Relaxed crystal structures

LiSrPO4 (P61), relaxed in r2SCAN:
{"group": "P6_1", "cell": {"a": 4.99, "c": 24.661}, "sites": [["Li", "6a", 0.2802, 0.6108, 0], ["Sr", "6a", 0.0013, 0.0116, 0.3905], ["P", "6a", 0.2918, 0.6801, 0.8005], ["O", "6a", 0.0269, 0.3389, 0.3055], ["O", "6a", 0.0949, 0.6003, 0.1776], ["O", "6a", 0.1032, 0.7499, 0.4742], ["O", "6a", 0.1911, 0.6155, 0.0771]]}

LiBaPO4 (P63), relaxed in r2SCAN:
{"group": "P6_3", "cell": {"a": 5.114, "c": 8.703}, "sites": [["Li", "2b", "1/3", "2/3", 0], ["Ba", "2a", 0, 0, 0.192], ["P", "2b", "1/3", "2/3", 0.3955], ["O", "2b", "1/3", "2/3", 0.2176], ["O", "6c", 0.0518, 0.6763, 0.4503]]}

LiSrAsO4 (P61), relaxed in r2SCAN:
{"group": "P6_1", "cell": {"a": 5.126, "c": 25.164}, "sites": [["Li", "6a", 0.2688, 0.6095, 0], ["Sr", "6a", 0.0028, 0.0062, 0.3891], ["As", "6a", 0.2959, 0.6922, 0.8004], ["O", "6a", 0.0438, 0.3258, 0.3048], ["O", "6a", 0.0693, 0.5805, 0.1821], ["O", "6a", 0.0941, 0.753, 0.473], ["O", "6a", 0.1556, 0.6047, 0.0744]]}

NaSrPO4 (P61), relaxed in r2SCAN:
{"group": "P6_1", "cell": {"a": 5.293, "c": 24.123}, "sites": [["Na", "6a", 0.2998, 0.604, 0], ["Sr", "6a", 0.0342, 0.0351, 0.403], ["P", "6a", 0.2752, 0.6691, 0.8157], ["O", "6a", -0.0102, 0.2806, 0.3165], ["O", "6a", 0.1578, 0.6339, 0.1975], ["O", "6a", 0.1724, 0.8344, 0.4885], ["O", "6a", 0.2163, 0.6529, 0.0935]]}

LiCaPO4 (P61), relaxed in r2SCAN:
{"group": "P6_1", "cell": {"a": 4.878, "c": 23.465}, "sites": [["Li", "6a", 0.269, 0.6066, 0], ["Ca", "6a", 0.0143, 0.0141, 0.3911], ["P", "6a", 0.2915, 0.6933, 0.8027], ["O", "6a", 0.0276, 0.3094, 0.3056], ["O", "6a", 0.0922, 0.593, 0.1845], ["O", "6a", 0.1227, 0.7728, 0.475], ["O", "6a", 0.1626, 0.6136, 0.0788]]}

NaSrAsO4 (P61), relaxed in r2SCAN:
{"group": "P6_1", "cell": {"a": 5.458, "c": 24.435}, "sites": [["Na", "6a", 0.2939, 0.6038, 0], ["Sr", "6a", 0.0376, 0.0334, 0.4027], ["As", "6a", 0.2781, 0.6779, 0.8161], ["O", "6a", 0.0087, 0.2769, 0.3164], ["O", "6a", 0.1303, 0.6126, 0.2024], ["O", "6a", 0.1561, 0.8281, 0.4883], ["O", "6a", 0.1861, 0.6422, 0.0906]]}

LiSrPO4 (P61), relaxed in SCAN:
{"group": "P6_1", "cell": {"a": 4.973, "c": 24.55}, "sites": [["Li", "6a", 0.2766, 0.607, 0], ["Sr", "6a", 0.0037, 0.0121, 0.3903], ["P", "6a", 0.2888, 0.6816, 0.8006], ["O", "6a", 0.0306, 0.3378, 0.3053], ["O", "6a", 0.0955, 0.5956, 0.1783], ["O", "6a", 0.1073, 0.7534, 0.4739], ["O", "6a", 0.1861, 0.6106, 0.0774]]}
